Relaxed surfaces of Cu4S3 (R-3m)

Miller indices refer to the conventional cell with roughly a = 3.8 Å, c = 51.7 Å. A slab's termination, or an adsorbate's site, needn't be the most stable one. Unless it was free, the lattice is the bulk crystal's, which may come from another functional.

A (0001) slab (8 Cu and 6 S atoms), relaxed in r2SCAN with the first 10 atoms held:
14
Lattice="3.8051 0 0 -1.9025 3.2953 0 0 0 29.6414" pbc="T T F"
Cu 0 0 6.448
S 1.903 1.098 6.357
Cu 0 2.197 7.71
Cu 1.903 1.098 9.097
S 0 2.197 9.962
Cu 0 0 10.878
S 0 0 13.168
Cu 0 2.197 13.21
Cu 0 0 15.516
S 1.903 1.098 16.19
S 1.903 1.098 18.29
Cu 0 2.197 19.058
Cu 0 0 21.305
S 0 2.197 21.334

A (0001) slab with H added as an adsorbate (24 Cu, 1 H and 18 S atoms), relaxed in r2SCAN with the first 30 atoms held:
43
Lattice="0 6.5905 0 -5.7076 3.2953 0 0 0 29.6414" pbc="T T F"
Cu 0 0 6.448
S -1.903 1.098 6.357
Cu -1.903 3.295 6.448
S -3.805 4.394 6.357
S 0 4.394 6.357
Cu -3.805 6.591 6.448
Cu -3.805 2.197 7.71
Cu 0 2.197 7.71
Cu -1.903 5.492 7.71
Cu -1.903 1.098 9.097
Cu -3.805 4.394 9.097
Cu 0 4.394 9.097
S -3.805 2.197 9.962
S 0 2.197 9.962
S -1.903 5.492 9.962
Cu 0 0 10.878
Cu -1.903 3.295 10.878
Cu -3.805 6.591 10.878
S 0 0 13.168
Cu -3.805 2.197 13.21
Cu 0 2.197 13.21
S -1.903 3.295 13.168
Cu -1.903 5.492 13.21
S -3.805 6.591 13.168
Cu 0 0 15.516
Cu -1.903 3.295 15.516
Cu -3.805 6.591 15.516
S -1.903 1.098 16.19
S -3.805 4.394 16.19
S 0 4.394 16.19
S -3.772 4.374 18.305
S 0 4.432 18.305
S -1.936 7.67 18.305
Cu 0 2.197 18.633
Cu -3.805 2.197 19.101
Cu -1.903 5.492 19.101
Cu -1.927 3.309 21.229
Cu -3.781 6.605 21.229
Cu 0 6.563 21.229
S -3.805 2.197 21.371
S -1.903 5.492 21.371
S 0 2.197 21.493
H 0 2.197 22.847

A (0001) slab with H added as an adsorbate (24 Cu, 1 H and 18 S atoms), relaxed in r2SCAN with the first 30 atoms held:
43
Lattice="0 6.5905 0 -5.7076 3.2953 0 0 0 29.6414" pbc="T T F"
Cu 0 0 6.448
S -1.903 1.098 6.357
Cu -1.903 3.295 6.448
S -3.805 4.394 6.357
S 0 4.394 6.357
Cu -3.805 6.591 6.448
Cu -3.805 2.197 7.71
Cu 0 2.197 7.71
Cu -1.903 5.492 7.71
Cu -1.903 1.098 9.097
Cu -3.805 4.394 9.097
Cu 0 4.394 9.097
S -3.805 2.197 9.962
S 0 2.197 9.962
S -1.903 5.492 9.962
Cu 0 0 10.878
Cu -1.903 3.295 10.878
Cu -3.805 6.591 10.878
S 0 0 13.168
Cu -3.805 2.197 13.21
Cu 0 2.197 13.21
S -1.903 3.295 13.168
Cu -1.903 5.492 13.21
S -3.805 6.591 13.168
Cu 0 0 15.516
Cu -1.903 3.295 15.516
Cu -3.805 6.591 15.516
S -1.903 1.098 16.19
S -3.805 4.394 16.19
S 0 4.394 16.19
S -1.635 0.944 18.282
S -0.012 4.341 18.315
S -3.765 4.431 18.315
H -2.795 1.614 18.696
Cu -1.862 5.396 19.154
Cu -5.604 5.505 19.154
Cu -4.369 2.522 19.304
Cu -0.144 0.083 21.434
S -0.146 2.281 21.393
Cu -2.043 3.385 21.398
S -2.048 5.577 21.393
Cu -3.953 6.667 21.398
S -3.937 2.273 21.471

A (0001) slab (24 Cu and 18 S atoms), relaxed in r2SCAN with the first 30 atoms held:
42
Lattice="0 6.5905 0 -5.7076 3.2953 0 0 0 29.6414" pbc="T T F"
Cu 0 0 6.448
S -1.903 1.098 6.357
Cu -1.903 3.295 6.448
S -3.805 4.394 6.357
S 0 4.394 6.357
Cu -3.805 6.591 6.448
Cu -3.805 2.197 7.71
Cu 0 2.197 7.71
Cu -1.903 5.492 7.71
Cu -1.903 1.098 9.097
Cu -3.805 4.394 9.097
Cu 0 4.394 9.097
S -3.805 2.197 9.962
S 0 2.197 9.962
S -1.903 5.492 9.962
Cu 0 0 10.878
Cu -1.903 3.295 10.878
Cu -3.805 6.591 10.878
S 0 0 13.168
Cu -3.805 2.197 13.21
Cu 0 2.197 13.21
S -1.903 3.295 13.168
Cu -1.903 5.492 13.21
S -3.805 6.591 13.168
Cu 0 0 15.516
Cu -1.903 3.295 15.516
Cu -3.805 6.591 15.516
S -1.903 1.098 16.19
S -3.805 4.394 16.19
S 0 4.394 16.19
S -1.901 1.099 18.291
S -3.806 4.394 18.291
S 0 4.392 18.291
Cu 0 2.197 19.048
Cu -3.805 2.197 19.054
Cu -1.903 5.492 19.054
Cu 0 0 21.317
S -3.805 2.197 21.332
S 0 2.197 21.327
Cu -1.903 3.295 21.317
S -1.903 5.492 21.332
Cu -3.805 6.591 21.317

A (0001) slab (24 Cu and 18 S atoms), relaxed in HSE06+D4 with the first 30 atoms held:
42
Lattice="0 6.5905 0 -5.7076 3.2953 0 0 0 29.6414" pbc="T T F"
Cu 0 0 6.448
S -1.903 1.098 6.357
Cu -1.903 3.295 6.448
S -3.805 4.394 6.357
S 0 4.394 6.357
Cu -3.805 6.591 6.448
Cu -3.805 2.197 7.71
Cu 0 2.197 7.71
Cu -1.903 5.492 7.71
Cu -1.903 1.098 9.097
Cu -3.805 4.394 9.097
Cu 0 4.394 9.097
S -3.805 2.197 9.962
S 0 2.197 9.962
S -1.903 5.492 9.962
Cu 0 0 10.878
Cu -1.903 3.295 10.878
Cu -3.805 6.591 10.878
S 0 0 13.168
Cu -3.805 2.197 13.21
Cu 0 2.197 13.21
S -1.903 3.295 13.168
Cu -1.903 5.492 13.21
S -3.805 6.591 13.168
Cu 0 0 15.516
Cu -1.903 3.295 15.516
Cu -3.805 6.591 15.516
S -1.903 1.098 16.19
S -3.805 4.394 16.19
S 0 4.394 16.19
S -1.903 1.098 18.238
S -3.805 4.394 18.238
S 0 4.394 18.238
Cu -3.805 2.197 18.999
Cu 0 2.197 18.999
Cu -1.903 5.492 18.999
Cu 0 0 21.249
Cu -1.903 3.295 21.249
Cu -3.805 6.591 21.249
S -3.805 2.197 21.263
S 0 2.197 21.263
S -1.903 5.492 21.263

A (0001) slab with H added as an adsorbate (24 Cu, 1 H and 18 S atoms), relaxed in HSE06+D4 with the first 30 atoms held:
43
Lattice="0 6.5905 0 -5.7076 3.2953 0 0 0 29.6414" pbc="T T F"
Cu 0 0 6.448
S -1.903 1.098 6.357
Cu -1.903 3.295 6.448
S -3.805 4.394 6.357
S 0 4.394 6.357
Cu -3.805 6.591 6.448
Cu -3.805 2.197 7.71
Cu 0 2.197 7.71
Cu -1.903 5.492 7.71
Cu -1.903 1.098 9.097
Cu -3.805 4.394 9.097
Cu 0 4.394 9.097
S -3.805 2.197 9.962
S 0 2.197 9.962
S -1.903 5.492 9.962
Cu 0 0 10.878
Cu -1.903 3.295 10.878
Cu -3.805 6.591 10.878
S 0 0 13.168
Cu -3.805 2.197 13.21
Cu 0 2.197 13.21
S -1.903 3.295 13.168
Cu -1.903 5.492 13.21
S -3.805 6.591 13.168
Cu 0 0 15.516
Cu -1.903 3.295 15.516
Cu -3.805 6.591 15.516
S -1.903 1.098 16.19
S -3.805 4.394 16.19
S 0 4.394 16.19
S -3.772 4.375 18.253
S 0 4.432 18.253
S -1.936 7.67 18.253
Cu 0 2.197 18.589
Cu -3.805 2.197 19.044
Cu -1.903 5.492 19.044
Cu -1.932 3.312 21.127
Cu -3.775 6.608 21.127
Cu 0 6.556 21.127
S -3.805 2.197 21.312
S -1.903 5.492 21.312
S 0 2.197 21.376
H 0 2.197 22.726
